Relaxed point defects in LiZnGeVN4 (I-4)

Each is one defect in a periodic cell, named by the atoms that it adds and removes. Nearby atoms may have rearranged, and its site needn't be the most stable one. Unless it was free, the lattice is the bulk crystal's, which may come from another functional.

N in place of one Ge atom (Ge9Li10N41V10Zn10, charge -2, atomic moments summing to 0.9 μB), loosely relaxed in r2SCAN+rVV10:
80
Lattice="-4.5462 0 8.5439 -9.0924 4.5462 0 -6.8193 -6.8193 -4.2719" pbc="T T T"
Li -15.901 -2.267 -4.259
N -12.647 -3.397 -3.261
N -14.559 -1.105 -3.256
Zn -11.375 -4.527 -2.158
Zn -6.799 -4.539 -2.17
Zn -11.366 0.01 -2.155
Ge -13.647 -2.283 -2.121
Ge -9.12 -2.263 -2.127
N -7.896 -5.782 -1.105
N -14.831 -3.283 -1.128
N -12.442 -1.315 -1.062
N -10.251 -3.277 -1.03
N -5.722 -3.257 -1.037
N -7.92 -1.395 -0.982
N -3.39 -1.281 -1.032
N -10.261 1.31 -1.048
Li -9.104 -4.632 -0.029
Li -13.668 -4.511 -0.014
V -11.356 -2.281 0
V -15.866 -2.225 0.025
Li -13.614 0.02 0.007
Li -9.08 -0.011 -0.014
V -11.362 2.282 0.004
V -6.81 2.276 0.012
V -6.842 -2.418 0.102
Li -4.558 -0.027 0.051
N -14.712 -1.322 0.818
N -12.328 -3.385 1.049
N -10.372 -1.164 1.042
N -7.777 1.15 1.045
N -10.403 3.395 1.04
N -10.424 -5.716 1.067
N -5.888 -1.225 1.098
N -12.32 1.181 1.055
N -3.247 1.173 1.052
N -7.813 -3.532 1.305
N -7.759 -4.8 1.7
Ge -11.39 -4.541 2.144
Zn -18.217 -2.34 2.105
Ge -11.37 -0.011 2.132
Ge -6.822 -0.01 2.146
Ge -2.238 0.034 2.15
Zn -9.103 2.272 2.122
Zn -4.554 -2.318 2.179
Zn -13.633 -2.225 2.151
Zn -9.111 -2.225 2.208
N -17.168 -0.676 2.924
N -12.529 -5.52 3.235
N -14.725 -3.557 3.233
N -10.255 -3.508 3.231
N -12.487 -0.98 3.212
N -3.418 -0.945 3.226
N -10.195 0.971 3.216
N -5.654 0.98 3.214
N -7.991 -0.946 3.261
N -14.593 1.049 3.408
Li -15.898 -2.158 4.141
Li -6.812 -2.314 4.247
V -13.638 -4.534 4.283
V -9.132 -4.455 4.252
Li -11.396 -2.215 4.305
V -13.623 0.012 4.287
V -9.105 0.022 4.304
V -4.552 -0.003 4.269
Li -11.349 2.27 4.31
N -12.679 -3.417 5.317
N -8.125 -3.407 5.346
N -14.659 -1.123 5.343
N -5.509 -1.099 5.338
N -8.12 1.119 5.348
N -10.067 -1.088 5.365
N -12.601 1.083 5.421
N -10.042 3.44 5.38
Ge -9.1 -2.262 6.44
Zn -6.819 -0.001 6.418
Ge -13.621 2.253 6.399
Ge -9.093 2.287 6.439
Zn -11.378 -0.039 6.505
N -10.232 1.292 7.545
N -12.483 3.245 7.519

N in place of one Ge atom (Ge9Li10N41V10Zn10, charge +2, atomic moments summing to 0.7 μB), loosely relaxed in r2SCAN+rVV10:
80
Lattice="-4.5462 0 8.5439 -9.0924 4.5462 0 -6.8193 -6.8193 -4.2719" pbc="T T T"
N -14.535 -1.089 -3.315
N -12.659 -3.386 -3.239
Zn -6.807 -4.544 -2.234
Zn -11.393 -4.535 -2.147
Ge -9.125 -2.295 -2.123
Ge -13.618 -2.228 -2.143
Zn -11.372 -0.002 -2.096
N -7.924 -5.825 -1.096
N -5.707 -3.256 -1.082
N -3.377 -1.308 -1.057
N -10.292 -3.254 -1.027
N -14.798 -3.153 -1.013
N -7.92 -1.426 -0.952
N -12.514 -1.263 -0.992
N -10.255 1.296 -1.029
Li -9.182 -4.604 -0.056
Li -13.651 -4.535 -0.005
V -6.779 -2.399 0.042
V -11.391 -2.269 0.024
V -15.96 -2.233 -0.008
Li -9.08 -0.016 0.022
Li -4.543 -0.015 -0.002
V -11.355 2.277 0.005
V -6.805 2.289 0.01
Li -13.694 0.044 0.097
N -3.266 1.176 1.045
N -10.415 -5.69 1.065
N -12.387 -3.347 1.085
N -10.368 -1.204 1.068
N -5.876 -1.248 1.056
N -12.32 1.171 1.059
N -7.776 1.188 1.065
N -10.379 3.388 1.055
N -15.299 -0.928 1.208
N -7.636 -3.636 1.312
N -16.324 -0.243 1.826
Ge -11.421 -4.543 2.138
Zn -18.243 -2.334 2.061
Ge -11.348 -0.01 2.126
Ge -6.829 -0.01 2.127
Ge -2.284 0.006 2.107
Zn -9.077 -2.304 2.176
Zn -4.496 -2.274 2.153
Zn -13.708 -2.234 2.207
Zn -9.084 2.294 2.157
N -16.922 -0.799 2.887
N -12.558 -5.517 3.23
N -14.78 -3.573 3.194
N -10.2 -3.588 3.227
N -12.561 -0.953 3.174
N -7.99 -0.988 3.201
N -3.421 -0.946 3.231
N -10.188 0.965 3.217
N -5.659 0.957 3.205
N -14.546 1.17 3.459
V -9.037 -4.51 4.187
Li -15.881 -2.217 4.192
Li -11.366 -6.811 4.258
V -13.671 -4.54 4.264
Li -11.389 -2.253 4.267
Li -6.85 -2.262 4.262
V -9.097 -0.013 4.266
V -4.555 0 4.268
Li -11.371 2.244 4.259
V -13.578 -0.013 4.351
N -8.132 -3.457 5.3
N -12.692 -3.428 5.306
N -10.078 -1.116 5.33
N -5.497 -1.115 5.334
N -8.131 1.095 5.308
N -10.067 3.449 5.293
N -14.64 -1.105 5.37
N -12.62 1.08 5.406
Ge -9.074 -2.264 6.392
Zn -6.821 -0.006 6.402
Ge -13.635 2.264 6.438
Ge -9.108 2.254 6.387
Zn -11.348 -0.061 6.5
N -10.262 1.301 7.499
N -12.461 3.257 7.501

Li in place of one N atom (Ge10Li11N39V10Zn10, charge +4), loosely relaxed in r2SCAN+rVV10:
80
Lattice="-4.5462 0 8.5439 -9.0924 4.5462 0 -6.8193 -6.8193 -4.2719" pbc="T T T"
Li -6.497 -6.273 -3.703
N -12.571 -3.441 -3.239
Zn -11.279 -4.612 -2.079
Ge -9.106 -2.222 -2.105
Zn -11.356 0.015 -2.123
Ge -13.339 -2.604 -1.854
Zn -7.079 -4.283 -1.827
N -7.883 -5.872 -1.108
N -14.808 -3.308 -1.107
N -3.364 -1.3 -1.057
N -10.235 -3.232 -1.01
N -5.7 -3.225 -1.002
N -12.453 -1.277 -1.019
N -7.915 -1.293 -0.996
N -10.245 1.329 -1.035
Li -9.095 -4.559 0.047
V -15.885 -2.292 -0.026
V -11.323 -2.266 0.049
Li -13.605 0.014 -0.02
Li -4.542 0.013 0.001
Li -9.078 0.057 0.001
V -11.396 2.246 0.012
V -6.808 2.265 0.018
V -6.798 -2.23 0.062
N -14.856 -1.22 0.99
N -10.427 -1.07 1.03
N -3.217 1.169 1.048
N -10.366 3.41 0.995
N -10.351 -5.699 1.065
N -12.296 -3.38 1.075
N -7.778 -3.389 1.122
N -5.835 -1.146 1.091
N -12.375 1.187 1.089
N -7.747 1.17 1.082
Zn -9.09 -2.077 1.945
Ge -15.76 -0.048 2.04
Ge -11.326 -4.557 2.148
Zn -18.17 -2.26 2.147
Ge -2.282 -0.032 2.116
Zn -9.123 2.233 2.079
Zn -13.598 -2.307 2.169
Zn -4.555 -2.255 2.189
Ge -11.406 0.035 2.171
Ge -6.803 0.002 2.192
N -14.715 -3.59 3.22
N -10.163 -3.543 3.221
N -12.558 -0.971 3.231
N -3.423 -0.966 3.244
N -17.058 -0.927 3.194
N -10.189 0.966 3.219
N -12.426 -5.52 3.31
N -7.972 -1.041 3.26
N -14.806 0.984 3.26
N -5.641 0.975 3.274
V -8.516 -3.875 3.697
V -13.622 -4.532 4.293
Li -11.367 -2.257 4.287
Li -15.88 -2.234 4.269
V -13.638 -0.002 4.284
V -9.111 -0.008 4.28
V -4.507 0.006 4.314
Li -11.333 2.281 4.276
Li -6.663 -2.132 4.393
Li -6.805 2.212 4.359
N -12.686 -3.393 5.346
N -10.064 -1.104 5.336
N -12.613 1.084 5.307
N -8.164 1.132 5.315
N -10.032 3.484 5.323
N -8.149 -3.485 5.387
N -14.61 -1.071 5.354
N -5.447 -1.044 5.461
Ge -9.106 -2.265 6.425
Zn -11.345 -0.016 6.436
Zn -6.922 0.054 6.352
Ge -13.564 2.202 6.397
Ge -9.102 2.293 6.424
N -10.27 1.318 7.497
N -12.464 3.277 7.534
Li -5.186 -0.561 7.728

Li in place of one N atom (Ge10Li11N39V10Zn10, charge +3, atomic moments summing to 0.6 μB), loosely relaxed in r2SCAN+rVV10:
80
Lattice="-4.5462 0 8.5439 -9.0924 4.5462 0 -6.8193 -6.8193 -4.2719" pbc="T T T"
N -12.557 -3.422 -3.261
Li -15.813 -2.158 -2.613
Zn -11.304 -4.555 -2.102
Ge -9.107 -2.204 -2.132
Zn -11.305 0.043 -2.132
Ge -13.374 -2.353 -2.042
Zn -7.058 -4.252 -1.9
N -7.869 -5.864 -1.162
N -14.795 -3.163 -1.185
N -3.351 -1.309 -1.088
N -10.226 -3.222 -1.04
N -5.677 -3.224 -1.043
N -7.896 -1.282 -1.046
N -12.402 -1.223 -1.003
N -10.212 1.326 -1.042
Li -13.612 -4.525 -0.011
Li -9.094 -4.538 0.012
V -11.297 -2.255 0.04
V -15.88 -2.239 -0.002
V -6.795 -2.225 0.024
Li -13.617 0.033 0.007
Li -9.053 0.016 0.021
Li -4.538 0.008 -0.034
V -11.356 2.266 -0.017
V -6.777 2.279 -0.017
N -10.366 -5.697 1.042
N -7.774 -3.365 1.041
N -14.933 -1.145 1.037
N -7.728 1.189 1.048
N -3.249 1.186 1.024
N -10.366 3.42 1.024
N -12.301 -3.356 1.054
N -10.341 -1.165 1.091
N -5.817 -1.145 1.063
N -12.304 1.183 1.053
Ge -11.345 -4.541 2.117
Zn -18.162 -2.259 2.096
Zn -13.613 -2.259 2.13
Zn -4.529 -2.272 2.136
Ge -15.872 0.043 2.125
Ge -11.348 0.005 2.141
Ge -2.349 -0.012 2.105
Zn -9.086 2.196 2.104
Zn -9.05 -2.27 2.173
Ge -6.784 0.013 2.151
N -12.515 -5.482 3.215
N -14.723 -3.557 3.191
N -12.526 -0.963 3.202
N -7.952 -0.96 3.231
N -3.435 -0.975 3.23
N -17.075 -0.925 3.2
N -14.731 0.998 3.222
N -10.182 0.982 3.212
N -5.627 0.996 3.233
N -10.18 -3.623 3.286
Li -15.839 -2.237 4.234
V -9.066 -4.587 4.272
V -13.641 -4.516 4.261
Li -6.787 -2.256 4.284
Li -11.362 -2.247 4.263
V -13.614 0.015 4.254
V -9.074 0.012 4.26
V -4.533 0.01 4.283
Li -11.336 2.283 4.253
N -8.165 -3.511 5.333
N -12.7 -3.373 5.303
N -14.607 -1.062 5.317
N -10.048 -1.095 5.305
N -12.621 1.106 5.295
N -8.114 1.149 5.29
N -10.019 3.477 5.294
N -5.488 -1.083 5.36
Ge -9.095 -2.247 6.389
Zn -11.339 0.006 6.398
Zn -6.858 0.035 6.35
Ge -13.589 2.247 6.37
Ge -9.075 2.289 6.394
N -10.24 1.315 7.47
N -12.419 3.251 7.466
Li -4.898 -0.305 7.988

Li in place of one N atom (Ge10Li11N39V10Zn10, charge +1, atomic moments summing to 0.9 μB), relaxed in r2SCAN+rVV10:
80
Lattice="-4.5462 0 8.5439 -9.0924 4.5462 0 -6.8193 -6.8193 -4.2719" pbc="T T T"
N -12.596 -3.448 -3.242
Li -15.829 -2.135 -2.606
Ge -13.493 -2.089 -2.289
Zn -11.35 -4.528 -2.11
Ge -9.106 -2.225 -2.133
Zn -11.304 0.036 -2.113
Zn -6.973 -4.283 -1.975
N -7.871 -5.839 -1.165
N -14.779 -3.096 -1.202
N -10.22 -3.244 -1.05
N -7.904 -1.289 -1.051
N -3.349 -1.293 -1.062
N -5.678 -3.217 -1.013
N -12.389 -1.263 -1.021
N -10.204 1.33 -1.028
Li -13.622 -4.469 -0.069
Li -9.085 -4.541 0.009
V -11.322 -2.272 0.013
V -15.86 -2.242 -0.026
V -6.807 -2.233 0.036
Li -13.601 0.009 -0.001
Li -9.052 0.004 0.031
Li -4.544 0.015 -0.019
V -11.347 2.275 -0.005
V -6.76 2.275 0.004
N -12.318 -3.371 1.043
N -14.923 -1.138 1.033
N -3.259 1.193 1.032
N -10.363 3.429 1.031
N -10.377 -5.705 1.052
N -7.771 -3.366 1.053
N -10.348 -1.18 1.081
N -5.822 -1.145 1.073
N -12.3 1.185 1.057
N -7.739 1.173 1.062
Ge -11.345 -4.524 2.135
Zn -18.14 -2.266 2.11
Zn -13.616 -2.259 2.112
Zn -4.534 -2.279 2.139
Ge -15.907 0.001 2.148
Ge -11.336 -0.007 2.128
Ge -2.345 0.008 2.113
Zn -9.051 2.228 2.139
Zn -9.078 -2.303 2.192
Ge -6.795 0.009 2.163
N -12.542 -5.489 3.203
N -14.727 -3.557 3.189
N -17.075 -0.981 3.207
N -12.518 -0.965 3.202
N -7.956 -0.975 3.241
N -3.429 -0.976 3.226
N -14.731 0.981 3.219
N -10.175 0.976 3.207
N -5.628 0.984 3.245
N -10.186 -3.627 3.267
Li -15.867 -2.261 4.246
Li -11.329 2.277 4.25
V -9.06 -4.592 4.348
V -13.646 -4.519 4.257
Li -11.344 -2.261 4.255
Li -6.793 -2.279 4.293
V -13.614 0.008 4.253
V -9.074 0.003 4.266
V -4.529 0.007 4.29
N -12.691 -3.38 5.294
N -14.602 -1.071 5.316
N -10.043 -1.098 5.322
N -12.622 1.105 5.3
N -8.104 1.148 5.277
N -10.014 3.46 5.273
N -8.125 -3.469 5.38
N -5.486 -1.096 5.361
Zn -6.855 0.03 6.349
Ge -9.083 -2.256 6.411
Zn -11.341 0.004 6.41
Ge -13.578 2.249 6.386
Ge -9.078 2.29 6.382
N -10.228 1.308 7.465
N -12.413 3.247 7.479
Li -4.855 -0.267 8.014

Li in place of one V atom (Ge10Li11N40V9Zn10, charge -3, atomic moments summing to 0.7 μB), loosely relaxed in r2SCAN+rVV10:
80
Lattice="-4.5462 0 8.5439 -9.0924 4.5462 0 -6.8193 -6.8193 -4.2719" pbc="T T T"
Li -15.907 -2.273 -4.227
N -12.637 -3.44 -3.29
N -14.566 -1.098 -3.217
Zn -11.366 -4.549 -2.173
Zn -6.842 -4.617 -2.081
Ge -13.685 -2.36 -2.105
Ge -9.093 -2.295 -2.148
Zn -11.375 -0.008 -2.133
N -8.027 -5.727 -1.098
N -14.711 -3.397 -1.106
N -10.27 -3.245 -1.059
N -5.715 -3.247 -1.053
N -12.466 -1.325 -1.071
N -7.935 -1.315 -1.056
N -3.391 -1.298 -1.05
N -10.258 1.298 -1.06
Li -15.907 -2.253 -0.102
Li -9.067 -4.571 0.002
Li -13.653 -4.527 -0.001
V -11.376 -2.276 -0.006
V -6.824 -2.288 0.005
Li -13.695 -0.074 -0.001
Li -9.094 -0.001 -0.01
Li -4.554 -0.013 -0.012
V -11.374 2.267 0.007
V -6.807 2.267 -0.021
N -10.394 -1.16 1.048
N -5.847 -1.172 1.049
N -7.774 1.137 1.011
N -3.283 1.154 0.984
N -10.442 3.369 1.037
N -10.397 -5.711 1.062
N -12.325 -3.382 1.064
N -7.775 -3.365 1.081
N -14.887 -1.154 1.118
N -12.348 1.148 1.051
Ge -11.363 -4.549 2.146
Zn -13.679 -2.263 2.094
Zn -9.093 -2.276 2.141
Zn -4.541 -2.276 2.143
Zn -18.145 -2.249 2.142
Ge -15.86 -0.045 2.114
Ge -11.37 -0.004 2.138
Ge -6.814 0.01 2.127
Ge -2.237 0.081 2.165
Zn -9.073 2.325 2.166
N -12.512 -5.542 3.221
N -14.726 -3.59 3.223
N -10.207 -3.562 3.221
N -7.975 -0.964 3.219
N -3.449 -0.959 3.199
N -17.075 -0.934 3.246
N -10.192 0.967 3.212
N -5.639 0.965 3.215
N -12.509 -0.96 3.252
N -14.742 0.997 3.261
Li -15.9 -2.264 4.234
Li -11.319 2.333 4.241
V -13.636 -4.56 4.266
V -9.089 -4.536 4.288
Li -11.371 -2.277 4.271
Li -6.817 -2.265 4.277
V -13.63 0.014 4.28
V -9.086 0.009 4.273
V -4.53 -0.001 4.268
N -12.672 -3.423 5.292
N -8.106 -3.414 5.334
N -14.606 -1.103 5.327
N -10.059 -1.114 5.317
N -5.514 -1.106 5.324
N -12.651 1.127 5.327
N -8.124 1.091 5.338
N -10.155 3.394 5.429
Ge -9.096 -2.276 6.414
Zn -11.368 -0.005 6.407
Zn -6.816 -0.003 6.422
Ge -13.633 2.281 6.415
Ge -9.099 2.293 6.41
N -10.252 1.263 7.487
N -12.496 3.255 7.513

Zn in place of one N atom (Ge10Li10N39V10Zn11, charge +1), loosely relaxed in r2SCAN+rVV10:
80
Lattice="-4.5462 0 8.5439 -9.0924 4.5462 0 -6.8193 -6.8193 -4.2719" pbc="T T T"
N -12.693 -3.425 -3.226
Ge -13.772 -2.253 -2.181
Zn -11.377 -4.512 -2.14
Ge -9.11 -2.223 -2.105
Zn -11.381 -0.02 -2.121
Zn -7.007 -4.384 -1.765
N -12.527 -1.328 -1.099
N -7.926 -5.896 -1.02
N -14.825 -3.286 -1.002
N -10.265 -3.232 -1.05
N -5.66 -3.216 -1.021
N -7.914 -1.268 -1.039
N -3.358 -1.279 -1.006
N -10.249 1.306 -1.035
Li -9.124 -4.545 0.009
V -15.896 -2.326 0.049
V -11.415 -2.269 -0.037
V -6.782 -2.211 0.008
Li -13.626 -0.027 -0.011
Li -9.091 0.024 0.015
Li -4.525 0.011 0.039
V -11.401 2.214 0.026
V -6.807 2.267 0.012
N -10.38 -5.707 1.039
N -12.375 -3.395 1.018
N -7.739 -3.386 0.966
N -14.903 -1.189 1.049
N -10.421 -1.166 1.016
N -5.821 -1.144 1.092
N -12.366 1.117 1.072
N -7.785 1.174 1.071
N -3.204 1.175 1.078
N -10.444 3.301 1.11
Zn -9.045 -2.19 2.034
Ge -11.345 -4.506 2.07
Zn -18.179 -2.286 2.118
Zn -13.621 -2.285 2.145
Zn -4.528 -2.274 2.149
Ge -15.857 0.007 2.092
Ge -11.367 -0.032 2.147
Ge -6.799 0.027 2.152
Ge -2.274 -0.027 2.164
Zn -9.094 2.243 2.173
N -10.235 -3.48 3.143
N -17.046 -1.013 3.161
N -12.524 -1.004 3.237
N -7.967 -0.954 3.225
N -10.199 0.937 3.236
N -14.719 0.971 3.22
N -5.621 0.985 3.228
N -14.658 -3.63 3.251
N -3.434 -0.986 3.25
N -12.291 -5.523 3.379
V -8.744 -4.125 3.891
V -13.577 -4.55 4.337
Li -15.914 -2.267 4.277
Li -11.351 -2.254 4.306
Li -6.75 -2.216 4.267
V -13.622 -0.013 4.267
V -9.069 0.006 4.286
V -4.534 0 4.281
Li -11.34 2.254 4.287
Li -6.818 2.261 4.262
Zn -10.564 -5.512 4.695
N -14.616 -1.092 5.327
N -10.034 -1.096 5.338
N -12.636 1.085 5.314
N -12.651 -3.424 5.402
N -8.078 -3.41 5.398
N -5.494 -1.089 5.371
N -8.078 1.099 5.364
N -10.037 3.394 5.371
Ge -9.059 -2.246 6.424
Zn -11.335 0.01 6.419
Zn -6.811 0 6.421
Ge -13.62 2.221 6.384
Ge -9.062 2.242 6.453
N -10.232 1.284 7.53
N -12.455 3.229 7.473
Li -14.049 4.023 8.184

Zn in place of one N atom (Ge10Li10N39V10Zn11, charge +3), loosely relaxed in r2SCAN+rVV10:
80
Lattice="-4.5462 0 8.5439 -9.0924 4.5462 0 -6.8193 -6.8193 -4.2719" pbc="T T T"
Zn -6.617 -6.315 -3.555
N -12.626 -3.416 -3.231
Zn -11.352 -4.528 -2.104
Ge -13.584 -2.276 -2.123
Ge -9.105 -2.213 -2.098
Zn -11.328 0 -2.096
Zn -6.986 -4.307 -1.895
N -7.875 -5.841 -1.11
N -14.788 -3.215 -1.062
N -3.327 -1.308 -1.073
N -10.251 -3.222 -1.032
N -5.669 -3.213 -1.007
N -12.476 -1.271 -1.035
N -7.902 -1.279 -1.019
N -10.212 1.323 -1.032
Li -13.606 -4.519 -0.003
Li -9.09 -4.526 0.017
V -15.881 -2.257 0.013
V -11.357 -2.266 0.02
V -6.798 -2.227 0.049
Li -13.611 0.028 0.029
Li -4.528 0.01 0.004
V -11.326 2.28 0.002
V -6.783 2.272 0.016
Li -9.054 0.012 0.054
N -10.285 3.506 0.987
N -10.362 -5.703 1.064
N -12.307 -3.384 1.082
N -7.777 -3.363 1.068
N -10.373 -1.18 1.071
N -14.924 -1.148 1.057
N -5.822 -1.141 1.086
N -12.281 1.215 1.07
N -7.743 1.188 1.083
N -3.233 1.198 1.057
Ge -11.321 -4.533 2.139
Zn -18.161 -2.264 2.131
Zn -13.616 -2.265 2.129
Ge -15.87 0.033 2.135
Ge -11.342 -0.001 2.137
Ge -2.292 0.011 2.137
Zn -9.066 2.27 2.141
Zn -4.527 -2.26 2.153
Zn -9.056 -2.249 2.16
Ge -6.79 0.018 2.174
N -14.696 -3.581 3.21
N -12.518 -0.973 3.203
N -3.407 -0.969 3.232
N -17.076 -0.922 3.227
N -14.719 0.99 3.234
N -10.174 0.982 3.196
N -12.401 -5.52 3.337
N -10.164 -3.6 3.299
N -7.951 -0.964 3.259
N -5.612 0.975 3.26
V -9.068 -4.576 4.286
V -13.631 -4.512 4.303
Li -15.861 -2.253 4.278
Li -6.778 -2.27 4.307
Li -11.359 -2.241 4.287
V -13.608 -0.009 4.255
V -9.087 0.014 4.262
V -4.51 0 4.299
Li -11.31 2.281 4.258
N -12.687 -3.383 5.347
N -14.597 -1.067 5.337
N -10.036 -1.098 5.325
N -12.57 1.069 5.283
N -8.136 1.171 5.29
N -10.036 3.478 5.337
N -8.165 -3.521 5.37
N -5.459 -1.089 5.423
Zn -6.944 0.024 6.274
Ge -9.091 -2.255 6.415
Zn -11.316 -0.014 6.438
Ge -13.542 2.165 6.357
Ge -9.092 2.295 6.421
Li -5.127 -0.529 7.494
N -10.234 1.308 7.503
N -12.449 3.25 7.5

Zn in place of one N atom (Ge10Li10N39V10Zn11, charge +5), loosely relaxed in r2SCAN+rVV10:
80
Lattice="-4.5462 0 8.5439 -9.0924 4.5462 0 -6.8193 -6.8193 -4.2719" pbc="T T T"
N -12.547 -3.449 -3.3
Ge -9.132 -2.176 -2.15
Zn -11.272 0.039 -2.211
Zn -11.224 -4.627 -2.145
Zn -7.262 -4.313 -1.883
Ge -13.3 -2.827 -1.82
Zn -13.908 -0.241 -1.635
N -7.923 -5.897 -1.07
N -10.257 -3.203 -1.054
N -5.718 -3.238 -1.064
N -7.919 -1.267 -1.056
N -3.386 -1.308 -1.096
N -10.257 1.304 -1.092
N -14.802 -3.364 -1.035
N -12.499 -1.328 -1.036
Li -9.13 -4.551 0.013
V -15.906 -2.312 0.006
V -6.842 -2.206 0.023
Li -4.54 0.004 -0.02
Li -9.074 0.057 -0.014
V -11.364 2.265 -0.036
V -6.814 2.258 -0.045
V -11.288 -2.243 0.055
Li -13.57 -0.014 0.61
N -10.372 -5.711 0.994
N -7.805 -3.373 0.991
N -12.31 -3.343 1.038
N -7.759 1.202 1.035
N -3.175 1.151 1.007
N -10.383 3.358 1.018
N -14.994 -1.205 1.065
N -5.858 -1.157 1.061
N -10.36 -1.119 1.062
N -12.275 1.225 1.102
Ge -11.348 -4.559 2.042
Zn -18.209 -2.315 2.033
Zn -9.027 -2.196 2.092
Ge -2.269 -0.053 2.099
Ge -15.931 0.033 2.101
Ge -6.804 0.038 2.138
Zn -9.113 2.246 2.08
Zn -13.636 -2.295 2.168
Zn -4.549 -2.243 2.155
Ge -11.319 0.043 2.18
N -10.149 -3.534 3.137
N -14.713 -3.613 3.193
N -7.961 -0.954 3.215
N -3.438 -0.964 3.206
N -17.141 -0.924 3.162
N -12.552 -0.943 3.16
N -14.785 0.99 3.188
N -10.16 1.009 3.242
N -5.639 1.025 3.2
N -12.381 -5.487 3.262
V -9.246 -4.638 4.109
Li -15.876 -2.248 4.208
Li -11.398 -2.226 4.222
Li -6.791 -2.23 4.237
V -13.645 0.024 4.223
V -4.548 0.003 4.239
V -13.603 -4.53 4.257
V -9.068 0.019 4.265
Li -11.369 2.278 4.257
Li -6.807 2.156 4.403
N -12.719 -3.34 5.297
N -14.638 -1.082 5.266
N -10.115 -1.085 5.259
N -5.516 -1.082 5.312
N -12.681 1.111 5.277
N -10.04 3.433 5.323
N -8.407 -3.688 5.407
N -8.106 1.071 5.371
Ge -9.141 -2.155 6.358
Zn -11.389 0.03 6.367
Zn -6.778 0.007 6.432
Ge -9.091 2.242 6.414
Ge -13.634 2.28 6.363
N -12.451 3.255 7.45
N -10.273 1.281 7.475
Li -13.789 4.338 8.386

Zn in place of one N atom (Ge10Li10N39V10Zn11, charge +2, atomic moments summing to 0.8 μB), relaxed in r2SCAN+rVV10:
80
Lattice="-4.5462 0 8.5439 -9.0924 4.5462 0 -6.8193 -6.8193 -4.2719" pbc="T T T"
Zn -6.611 -6.276 -3.585
N -12.615 -3.445 -3.222
Ge -13.571 -2.219 -2.177
Zn -11.347 -4.534 -2.089
Ge -9.104 -2.219 -2.101
Zn -11.332 0.011 -2.103
Zn -6.969 -4.319 -1.926
N -7.882 -5.831 -1.102
N -14.77 -3.181 -1.083
N -3.332 -1.299 -1.06
N -10.239 -3.232 -1.031
N -5.68 -3.216 -0.995
N -12.448 -1.271 -1.024
N -7.906 -1.28 -1.024
N -10.209 1.327 -1.025
Li -13.611 -4.502 -0.015
Li -9.091 -4.527 0.032
V -15.87 -2.252 0.001
V -11.349 -2.27 0.024
Li -13.608 0.022 0.028
Li -4.532 0.015 0.009
V -11.326 2.287 0.007
V -6.775 2.27 0.021
V -6.807 -2.23 0.056
Li -9.055 0.007 0.056
N -10.282 3.515 0.984
N -10.377 -5.707 1.069
N -12.314 -3.384 1.073
N -7.77 -3.362 1.074
N -10.364 -1.178 1.075
N -14.925 -1.142 1.056
N -5.823 -1.139 1.089
N -12.28 1.219 1.075
N -7.744 1.183 1.086
N -3.235 1.197 1.058
Zn -18.154 -2.264 2.137
Zn -13.617 -2.263 2.121
Ge -11.335 -0.003 2.134
Ge -2.286 0.017 2.138
Zn -9.052 2.291 2.144
Ge -11.323 -4.517 2.155
Zn -9.07 -2.278 2.19
Zn -4.532 -2.262 2.156
Ge -15.896 0.011 2.156
Ge -6.794 0.015 2.179
N -14.707 -3.575 3.206
N -17.073 -0.967 3.228
N -12.514 -0.973 3.202
N -3.406 -0.966 3.228
N -14.721 0.983 3.234
N -10.169 0.988 3.192
N -12.442 -5.526 3.307
N -10.156 -3.606 3.27
N -7.953 -0.966 3.263
N -5.618 0.973 3.269
V -9.065 -4.609 4.34
V -13.639 -4.512 4.294
Li -15.87 -2.26 4.281
Li -11.343 -2.261 4.272
Li -6.791 -2.285 4.314
V -13.609 -0.01 4.253
V -9.089 0.012 4.263
V -4.511 -0.003 4.304
Li -11.311 2.282 4.253
N -12.69 -3.384 5.337
N -14.595 -1.068 5.337
N -10.036 -1.098 5.33
N -12.572 1.072 5.284
N -8.135 1.174 5.282
N -10.034 3.473 5.317
N -8.156 -3.493 5.394
N -5.464 -1.096 5.423
Zn -6.948 0.024 6.271
Ge -9.091 -2.261 6.426
Zn -11.319 -0.017 6.436
Ge -13.54 2.167 6.364
Ge -9.096 2.3 6.41
Li -5.128 -0.525 7.49
N -10.234 1.307 7.494
N -12.448 3.252 7.505
